Relaxed structures: Pm-3m SrTl(110) on P21/c SrNb2O6(010)

4 cells of SrTl(110) on 1 of SrNb2O6(010), with [001] along [100]; the film is strained by −3.5% and −4.8% in the plane and +2.3% along its normal. The learned potential PET-MAD placed the film on the substrate, for up to three pairs of terminations. DFT then relaxed up to 6 Å on each side of the interface, with the rest of the substrate held and the rest of the film rigid, and the same atoms of each slab alone.

The interface (28 Nb, 84 O, 34 Sr and 20 Tl atoms), relaxed in r2SCAN+rVV10:
166
Lattice="7.6884 0 0 0.068 11.0025 0 0 0 48" pbc="T T F"
O 0.099 0.201 7.451
O 3.734 0.201 7.456
O 5.832 9.204 7.797
O 0.255 3.302 7.899
O 3.609 3.3 7.886
O 1.987 9.255 8.34
Nb 4.014 9.541 8.448
Nb 7.737 9.536 8.454
Nb 0.029 1.71 8.669
Nb 3.827 1.713 8.666
Sr 5.801 6.055 8.675
O 5.772 1.583 8.778
Sr 1.95 4.874 8.917
O 4.091 7.686 9.246
O 7.527 7.682 9.241
O 1.931 1.407 9.259
O 4.181 10.475 9.976
O 7.539 10.477 9.974
O 4.127 5.146 10.135
O 7.457 5.14 10.143
O 1.95 6.826 10.633
O 4.099 2.285 10.665
O 7.466 2.269 10.673
Nb 3.752 7.103 11.166
Nb 7.729 7.112 11.187
Sr 2.001 10.733 11.231
O 1.949 3.935 11.255
O 5.804 7.087 11.352
Sr 5.778 0.515 11.554
Nb 0.078 3.896 11.561
Nb 4.008 3.913 11.588
O 5.802 4.04 12.18
O 0.438 8.676 12.151
O 3.497 8.668 12.169
O 0.259 5.815 12.601
O 3.66 5.803 12.601
O 0.265 0.287 12.968
O 3.586 0.286 12.963
O 0.396 3.179 13.435
O 3.467 3.17 13.406
O 5.842 9.581 13.395
O 5.764 1.617 14.005
Sr 5.804 5.926 13.992
Nb 0.148 9.415 14.037
Nb 4.077 9.429 13.997
Nb 7.609 1.587 14.344
Nb 3.679 1.573 14.383
Sr 1.952 5.076 14.388
O 1.992 9.386 14.375
O 7.36 7.824 14.945
O 1.915 1.422 14.986
O 4.289 7.832 14.975
O 4.171 10.717 15.418
O 7.491 10.716 15.412
O 4.137 5.216 15.756
O 7.457 5.214 15.761
O 4.255 2.331 16.199
O 7.326 2.322 16.228
O 1.949 6.923 16.188
O 1.958 3.885 16.799
Nb 3.713 7.074 16.791
Nb 7.643 7.088 16.83
Sr 1.986 10.578 16.786
Nb 0.114 3.914 17.137
Sr 5.77 0.425 17.181
Nb 4.043 3.928 17.176
O 5.798 7.118 17.169
O 0.43 8.68 17.739
O 5.808 4.079 17.779
O 3.501 8.671 17.768
O 0.299 5.788 18.206
O 3.62 5.787 18.211
O 3.586 0.286 18.549
O 0.265 0.287 18.555
O 0.396 3.179 19.022
O 3.467 3.17 18.992
O 5.842 9.581 18.981
O 5.764 1.617 19.592
Sr 5.804 5.926 19.579
Nb 0.148 9.415 19.623
Nb 4.077 9.429 19.584
Nb 7.609 1.587 19.93
Nb 3.679 1.573 19.97
Sr 1.952 5.076 19.975
O 1.992 9.386 19.962
O 7.36 7.824 20.532
O 1.915 1.422 20.572
O 4.289 7.832 20.561
O 4.171 10.717 21.004
O 7.491 10.716 20.999
O 4.131 5.19 21.391
O 7.463 5.188 21.395
O 4.211 2.328 21.82
O 7.355 2.319 21.837
O 1.954 6.871 21.805
Nb 3.758 7.05 22.344
Nb 7.67 7.06 22.372
Sr 1.979 10.672 22.393
O 1.953 3.869 22.581
Sr 5.763 0.462 22.691
Nb 3.934 3.9 22.835
Nb 7.697 3.895 22.832
O 5.806 7.106 22.77
O 0.426 8.741 23.168
O 3.518 8.748 23.177
O 5.796 4.06 23.389
O 0.28 5.809 23.84
O 3.632 5.814 23.844
O 0.181 0.455 24.217
O 3.658 0.46 24.213
O 5.83 9.688 24.455
O 0.291 3.224 24.781
O 3.595 3.224 24.777
Nb 3.972 9.369 25.029
Nb 7.707 9.361 25.035
Sr 5.8 6.027 25.097
O 1.985 9.388 25.326
Sr 1.951 5.089 25.421
Nb 0.023 1.561 25.732
Nb 3.819 1.562 25.733
O 5.775 1.939 25.995
O 4.367 7.876 25.981
O 7.284 7.864 25.97
O 1.931 1.685 26.413
O 4.141 10.566 26.573
O 7.52 10.559 26.574
Sr 1.99 10.016 27.711
Sr 5.83 8.943 27.794
Sr 5.779 3.616 28.269
Tl 0.331 6.104 28.606
Tl 3.566 6.109 28.605
Sr 1.932 3.115 28.698
Tl 4.252 0.918 29.116
Tl 7.293 0.916 29.119
Tl 0.304 8.826 30.651
Tl 3.662 8.825 30.656
Sr 5.803 6.298 31.368
Tl 4.069 3.347 31.462
Tl 7.503 3.345 31.467
Sr 1.955 6.014 31.647
Sr 1.926 0.584 31.673
Sr 5.767 0.208 31.831
Tl 3.844 0.486 34.525
Tl 7.688 0.486 34.525
Sr 1.939 3.236 34.525
Sr 5.783 3.236 34.525
Tl 3.878 5.987 34.525
Tl 7.722 5.987 34.525
Sr 1.973 8.738 34.525
Sr 5.817 8.738 34.525
Sr 1.923 0.481 37.352
Sr 5.767 0.481 37.352
Sr 1.957 5.982 37.352
Sr 5.801 5.982 37.352
Tl 0.023 3.231 37.699
Tl 3.867 3.231 37.699
Tl 0.057 8.733 37.699
Tl 3.901 8.733 37.699
Tl 3.845 0.518 40.179
Tl 7.689 0.518 40.179
Tl 3.879 6.019 40.179
Tl 7.723 6.019 40.179
Sr 1.942 3.263 40.583
Sr 5.786 3.263 40.583
Sr 1.976 8.765 40.583
Sr 5.82 8.765 40.583

The strained slab of Pm-3m SrTl(110) alone (20 Sr and 20 Tl atoms), relaxed in r2SCAN+rVV10:
40
Lattice="7.6884 0 0 0.068 11.0025 0 0 0 25.6" pbc="T T F"
Sr 5.79 3.65 6.798
Sr 1.98 9.151 6.798
Sr 1.938 3.098 6.943
Sr 5.817 8.599 6.944
Tl 4.191 0.619 7.158
Tl 7.348 0.617 7.162
Tl 0.381 6.121 7.158
Tl 3.538 6.118 7.162
Tl 3.977 3.259 9.719
Tl 7.594 3.255 9.726
Tl 0.167 8.76 9.72
Tl 3.784 8.756 9.727
Sr 1.926 0.578 9.949
Sr 5.804 6.079 9.949
Sr 5.766 0.425 10.09
Sr 1.956 5.926 10.09
Tl 3.845 0.495 12.868
Tl 7.689 0.495 12.868
Sr 1.94 3.245 12.868
Sr 5.784 3.245 12.868
Tl 3.879 5.996 12.868
Tl 7.723 5.996 12.868
Sr 1.974 8.746 12.868
Sr 5.818 8.746 12.868
Sr 1.924 0.489 15.694
Sr 5.768 0.489 15.694
Sr 1.958 5.991 15.694
Sr 5.802 5.991 15.694
Tl 0.024 3.24 16.041
Tl 3.868 3.24 16.041
Tl 0.058 8.741 16.041
Tl 3.902 8.741 16.041
Tl 3.846 0.527 18.521
Tl 7.69 0.527 18.521
Tl 3.88 6.028 18.521
Tl 7.724 6.028 18.521
Sr 1.942 3.272 18.925
Sr 5.786 3.272 18.925
Sr 1.976 8.773 18.925
Sr 5.82 8.773 18.925
